Relaxed surfaces of Cd3BeS4 (Pmn21)

Miller indices refer to the conventional cell with roughly a = 7.9 Å, b = 6.8 Å, c = 6.4 Å. A slab's termination, or an adsorbate's site, needn't be the most stable one. Unless it was free, the lattice is the bulk crystal's, which may come from another functional.

A (110) slab (4 Be, 12 Cd and 16 S atoms), relaxed in r2SCAN+rVV10:
32
Lattice="6.4773 0 0 0 10.4269 0 0 0 23.7008" pbc="T T F"
S 0.71 10.022 7.176
S 3.946 7.136 7.677
Cd 3 9.402 7.738
Cd 6.249 7.896 7.936
S 0.659 2.765 8.334
Be 0.117 0.81 8.782
S 4.41 0.773 8.826
Cd 3.033 2.832 8.788
S 1.182 6.622 9.582
Be 3.316 6.66 9.611
Cd 0.073 4.4 10.114
S 4.019 4.7 10.097
S 0.791 0.075 10.73
Cd 3.343 10.404 11.029
S 4.024 7.97 11.164
Cd 0.096 8.092 11.326
Cd 3.335 3.841 12.374
S 0.785 3.963 12.537
Cd 0.105 1.528 12.672
S 4.03 1.43 12.971
S 0.78 7.232 13.603
Cd 3.312 7.533 13.586
Be 0.077 5.273 14.09
S 4.42 5.31 14.119
S 1.171 0.733 14.875
Be 3.356 0.695 14.919
Cd 6.271 9.1 14.913
S 3.898 9.167 15.367
Cd 3.01 4.037 15.764
Cd 6.239 2.53 15.963
S 0.708 4.796 16.024
S 3.949 1.911 16.525

A (010) slab (4 Be, 12 Cd and 16 S atoms), relaxed in r2SCAN+rVV10:
32
Lattice="6.4773 0 0 0 7.875 0 0 0 25.69" pbc="T T F"
S 3.854 2.196 7.056
S 3.854 5.679 7.056
Cd 6.153 2.023 7.737
Cd 6.153 5.852 7.737
Be 3.323 3.937 8.122
Cd 3.322 0 8.197
S 1.16 3.937 8.247
S 0.795 0 8.66
S 4.055 3.937 10.172
S 4.433 0 10.56
Cd 0.106 3.937 10.597
Be 0.066 0 10.655
Cd 3.308 1.99 11.591
Cd 3.308 5.885 11.591
S 0.779 1.736 11.662
S 0.779 6.139 11.662
S 4.018 2.201 14.028
S 4.018 5.674 14.028
Cd 0.07 1.947 14.099
Cd 0.07 5.928 14.099
Be 3.304 3.937 15.035
Cd 3.345 0 15.093
S 1.194 3.937 15.13
S 0.816 0 15.518
S 4.033 3.937 17.03
S 4.399 0 17.443
Cd 0.084 3.937 17.493
Be 0.085 0 17.568
Cd 2.915 1.914 17.953
Cd 2.915 5.961 17.953
S 0.615 1.742 18.634
S 0.615 6.133 18.634

A (120) slab (8 Be, 24 Cd and 32 S atoms), relaxed in r2SCAN+rVV10:
64
Lattice="6.4773 0 0 0 17.1687 0 0 0 27.9076" pbc="T T F"
S 3.929 4.14 7.2
S 0.705 7.073 7.58
Cd 6.203 4.838 7.704
Cd 2.986 6.283 7.918
S 3.863 1.012 8.602
Be 3.336 3.014 8.875
S 1.166 3.153 8.918
Cd 6.176 1.195 9.239
S 4.399 7.713 9.473
Be 0.106 7.766 9.465
S 0.65 9.764 9.626
Cd 3.03 9.695 10.058
S 3.877 14.211 10.305
Cd 3.329 16.667 10.541
S 4.057 3.916 10.738
Cd 6.195 14.605 10.836
S 0.792 16.851 10.896
Cd 0.128 4.067 11.089
S 0.787 6.519 11.136
Cd 3.335 6.277 11.316
Cd 0.061 10.751 11.828
S 4.015 11.114 11.846
S 1.179 13.029 12.048
Be 3.301 13.153 12.004
S 4.438 0.447 12.688
Be 0.073 0.462 12.734
Cd 3.317 2.687 12.816
S 0.786 2.462 12.951
Cd 0.081 7.284 13.456
S 4.018 7.116 13.59
Cd 3.322 9.605 13.752
S 4.025 13.859 13.895
S 0.786 9.642 14.012
Cd 0.084 13.896 14.156
S 0.779 16.385 14.317
Cd 3.32 16.217 14.452
S 4.025 3.87 14.956
Cd 0.078 3.645 15.092
S 1.199 5.885 15.22
Be 3.312 5.871 15.173
Be 0.063 10.348 15.903
S 4.417 10.472 15.86
S 0.777 12.387 16.062
Cd 3.3 12.75 16.079
Cd 0.096 0.055 16.592
Cd 3.366 2.265 16.819
S 4.026 16.982 16.772
S 4.031 6.651 17.012
Cd 2.957 8.897 17.072
S 0.818 2.417 17.169
Cd 0.091 6.834 17.366
S 0.639 9.29 17.603
Cd 6.268 13.806 17.85
S 3.888 13.737 18.282
Be 3.345 15.735 18.442
S 1.16 15.788 18.435
Cd 2.937 5.138 18.668
S 4.405 3.179 18.99
Be 0.097 3.319 19.032
S 0.624 5.321 19.305
Cd 6.224 0.049 19.989
Cd 2.965 1.494 20.203
S 3.943 16.428 20.327
S 0.69 2.192 20.708

A (100) slab (4 Be, 12 Cd and 16 S atoms), relaxed in r2SCAN+rVV10:
32
Lattice="6.4773 0 0 0 6.8341 0 0 0 30.174" pbc="T T F"
S 0.461 2.439 7.402
Cd 2.695 2.045 7.772
S 0.748 6.063 8.883
Be 0.126 1.252 9.03
S 4.422 1.218 9.211
Cd 3 6.042 9.768
Cd 0.13 4.642 10.833
S 0.773 2.184 10.916
Cd 3.279 2.283 11.279
S 4.117 4.649 11.468
S 1.214 5.584 13.005
Cd 0.107 1.026 13.075
S 4.04 0.811 13.18
Be 3.32 5.649 13.189
S 4.006 4.657 14.918
Cd 0.063 4.606 15.013
Cd 3.302 2.228 15.161
S 0.767 2.177 15.256
Be 0.082 1.185 16.985
S 0.802 6.023 16.994
Cd 3.345 5.809 17.099
S 4.453 1.25 17.169
S 0.878 2.185 18.706
Cd 0.04 4.552 18.895
Cd 3.368 2.193 19.341
S 4.012 4.65 19.258
Cd 6.239 0.792 20.406
S 1.183 5.617 20.963
Be 3.365 5.583 21.144
S 3.987 0.771 21.291
Cd 5.933 4.79 22.402
S 3.7 4.395 22.772

A (100) slab (6 Be, 18 Cd and 24 S atoms), relaxed in r2SCAN+rVV10 with the first 21 atoms held:
48
Lattice="6.4773 0 0 0 6.8341 0 0 0 36.255" pbc="T T F"
S 3.946 4.658 13.315
S 3.967 0.809 15.065
Cd 0.018 1.045 15.065
S 1.14 5.615 15.065
Be 3.252 5.652 15.065
S 3.946 4.658 16.815
Cd 3.227 2.238 17.012
Cd 6.466 4.596 17.056
S 0.707 2.176 17.253
Be 0.014 1.182 19.002
S 4.378 1.219 19.002
Cd 3.257 5.789 19.002
S 0.728 6.025 19.002
S 0.707 2.176 20.752
Cd 6.466 4.596 20.949
Cd 3.227 2.238 20.993
S 3.946 4.658 21.19
S 3.967 0.809 22.94
Cd 0.018 1.045 22.94
S 1.14 5.615 22.94
Be 3.252 5.652 22.94
S 3.888 0.895 7.004
S 1.17 5.573 7.034
Cd 6.25 0.675 7.619
Be 3.03 6.023 7.654
Cd 3.242 2.285 8.989
S 3.968 4.731 8.964
Cd 0.062 4.595 9.063
S 0.728 2.188 9.407
Be 0.009 1.202 11.148
S 4.366 1.277 11.065
S 0.714 6.03 11.092
Cd 3.254 5.841 11.179
S 0.705 2.183 12.892
Cd 3.233 2.229 13.099
Cd 6.472 4.614 13.053
S 3.933 4.667 24.697
Cd 3.22 2.235 24.873
Cd 6.463 4.598 24.92
S 0.692 2.163 25.142
S 4.339 1.236 26.909
Be 6.476 1.193 26.94
Cd 3.227 5.797 26.908
S 0.684 6.001 26.917
Cd 2.969 2.61 28.476
Cd 6.146 4.304 28.468
S 0.611 2.051 28.738
S 3.842 4.798 29.14

A (010) slab (6 Be, 18 Cd and 24 S atoms), relaxed in r2SCAN+rVV10 with the first 18 atoms held:
48
Lattice="6.4773 0 0 0 7.875 0 0 0 33.2638" pbc="T T F"
S 0.728 0 12.405
S 3.967 3.937 14.024
Cd 0.018 3.937 14.26
Be 0.014 0 14.397
S 4.378 0 14.434
S 0.707 1.75 15.39
S 0.707 6.125 15.39
Cd 3.227 1.991 15.453
Cd 3.227 5.884 15.453
Cd 6.466 1.947 17.811
Cd 6.466 5.928 17.811
S 3.946 2.188 17.873
S 3.946 5.687 17.873
S 1.14 3.937 18.83
Be 3.252 3.937 18.867
Cd 3.257 0 19.004
S 0.728 0 19.24
S 3.967 3.937 20.858
S 3.772 3.937 7.081
S 4.316 0 7.45
Cd 6.066 3.937 7.863
Be 6.162 0 8.112
Cd 3.25 1.973 8.523
Cd 3.25 5.902 8.523
S 0.672 1.752 8.563
S 0.672 6.123 8.563
Cd 6.438 1.956 11.024
S 3.922 2.185 11.01
S 3.922 5.69 11.01
Cd 6.438 5.919 11.024
S 1.141 3.937 12.001
Be 3.263 3.937 12.017
Cd 3.267 0 12.158
Cd 0.029 3.937 21.106
Be 0.024 0 21.246
S 4.38 0 21.263
Cd 3.199 1.982 22.24
Cd 3.199 5.893 22.24
S 0.684 1.753 22.254
S 0.684 6.122 22.254
Cd 0.012 1.964 24.741
S 3.911 2.186 24.701
S 3.911 5.689 24.701
Cd 0.012 5.911 24.741
Be 2.923 3.937 25.152
Cd 2.827 0 25.4
S 1.078 3.937 25.814
S 0.533 0 26.183

A (110) slab (6 Be, 18 Cd and 24 S atoms), relaxed in r2SCAN+rVV10 with the first 24 atoms held:
48
Lattice="6.4773 0 0 0 10.4269 0 0 0 29.1251" pbc="T T F"
Cd 3.227 2.97 11.077
S 0.707 2.748 11.188
Be 0.014 0.775 11.584
S 4.378 0.799 11.612
S 1.14 6.654 12.352
Be 3.252 6.678 12.379
S 3.946 4.705 12.776
Cd 6.466 4.483 12.887
S 0.707 0.104 13.482
Cd 3.227 10.39 13.686
S 3.967 7.984 13.883
Cd 0.018 8.138 14.061
Cd 3.257 3.794 15.064
S 0.728 3.949 15.242
Cd 6.466 1.542 15.439
S 3.946 1.401 15.644
Cd 3.227 7.45 16.238
S 0.707 7.227 16.349
Be 0.014 5.254 16.746
S 4.378 5.278 16.774
S 1.14 0.707 17.513
Be 3.252 0.731 17.541
S 3.946 9.185 17.937
Cd 6.466 8.962 18.048
S 1.139 2.274 7.072
S 3.838 0.119 7.576
Be 2.982 1.935 7.76
Cd 6.209 0.527 8.033
S 0.602 6.119 8.201
S 3.988 3.503 8.682
Cd 0.098 3.749 8.84
Cd 2.905 5.75 8.878
Cd 3.24 9.731 9.884
S 0.704 9.885 10.09
Cd 0.011 7.439 10.227
S 3.953 7.341 10.482
S 0.714 4.591 18.643
Cd 3.25 4.493 18.898
S 3.943 2.047 19.036
Cd 0.002 2.201 19.241
Cd 6.143 6.183 20.247
Cd 3.337 8.184 20.285
S 0.749 8.429 20.443
S 3.841 5.814 20.924
Cd 2.97 0.979 21.092
Be 6.221 9.997 21.366
S 0.599 1.386 21.549
S 4.378 9.658 22.053

A (120) slab (12 Be, 36 Cd and 48 S atoms), relaxed in r2SCAN+rVV10 with the first 32 atoms held:
96
Lattice="6.4773 0 0 0 17.1687 0 0 0 32.5861" pbc="T T F"
Be 0.014 0.471 13.459
S 4.378 0.485 13.493
Cd 3.227 2.717 13.635
S 0.707 2.471 13.674
Cd 6.466 7.268 14.231
S 3.946 7.072 14.384
Cd 3.257 9.529 14.551
S 3.967 13.879 14.684
S 0.728 9.622 14.767
Cd 0.018 13.973 14.901
S 0.707 16.429 15.067
Cd 3.227 16.233 15.22
Cd 6.466 3.615 15.816
S 3.946 3.861 15.777
S 1.14 5.847 15.958
Be 3.252 5.862 15.992
Be 0.014 10.415 16.594
S 4.378 10.43 16.628
S 0.707 12.416 16.809
Cd 3.227 12.662 16.77
Cd 6.466 0.044 17.366
S 3.946 17.016 17.519
Cd 3.257 2.304 17.685
S 3.967 6.655 17.819
S 0.728 2.398 17.902
Cd 0.018 6.748 18.035
S 0.707 9.205 18.202
Cd 3.227 9.009 18.355
S 3.946 13.806 18.912
Cd 6.466 13.56 18.951
S 1.14 15.792 19.093
Be 3.252 15.806 19.127
S 4.345 14.877 7.072
S 0.601 16.928 7.345
Be 6.214 15.157 7.719
Cd 3.007 16.789 7.773
S 3.854 4.212 7.973
S 3.818 11.068 8.262
S 0.626 7.127 8.352
Cd 6.152 4.869 8.452
Cd 2.933 6.38 8.694
Cd 3.272 13.433 8.821
S 0.69 13.68 8.808
Cd 6.118 11.39 8.992
Cd 6.439 0.931 9.466
S 3.908 1.129 9.554
S 1.089 3.177 9.661
Be 3.228 3.153 9.666
Be 6.458 7.712 10.249
S 4.32 7.717 10.319
Cd 3.198 9.998 10.417
S 0.668 9.718 10.552
Cd 6.449 14.522 11.137
S 3.924 14.268 11.198
S 3.939 3.947 11.536
Cd 3.237 16.718 11.453
S 0.704 16.883 11.606
Cd 0 4.019 11.796
S 0.68 6.5 11.904
Cd 3.211 6.31 12.107
S 3.921 11.072 12.627
Cd 6.439 10.849 12.71
S 1.135 13.074 12.826
Be 3.256 13.082 12.84
Be 0.017 3.195 19.746
S 4.374 3.203 19.76
Cd 3.2 5.428 19.876
S 0.682 5.205 19.959
Cd 6.45 9.967 20.479
S 3.918 9.777 20.682
Cd 3.238 12.258 20.79
S 3.943 16.563 20.98
S 0.7 12.33 21.05
Cd 6.475 16.728 21.133
Cd 3.211 1.755 21.449
S 0.685 2.009 21.388
S 3.907 6.559 22.034
Cd 6.436 6.28 22.169
S 1.082 8.56 22.267
Be 3.22 8.565 22.337
S 4.327 13.1 22.925
Be 6.467 13.124 22.921
S 0.669 15.148 23.032
Cd 3.2 15.346 23.12
Cd 2.879 4.887 23.594
S 3.929 2.597 23.778
Cd 0.033 2.844 23.765
Cd 6.172 9.897 23.892
Cd 2.913 11.408 24.134
S 3.865 9.15 24.234
S 0.58 5.209 24.324
S 0.615 12.065 24.613
Cd 6.246 16.657 24.813
Be 2.976 1.12 24.867
S 3.84 16.518 25.241
S 1.107 1.4 25.514
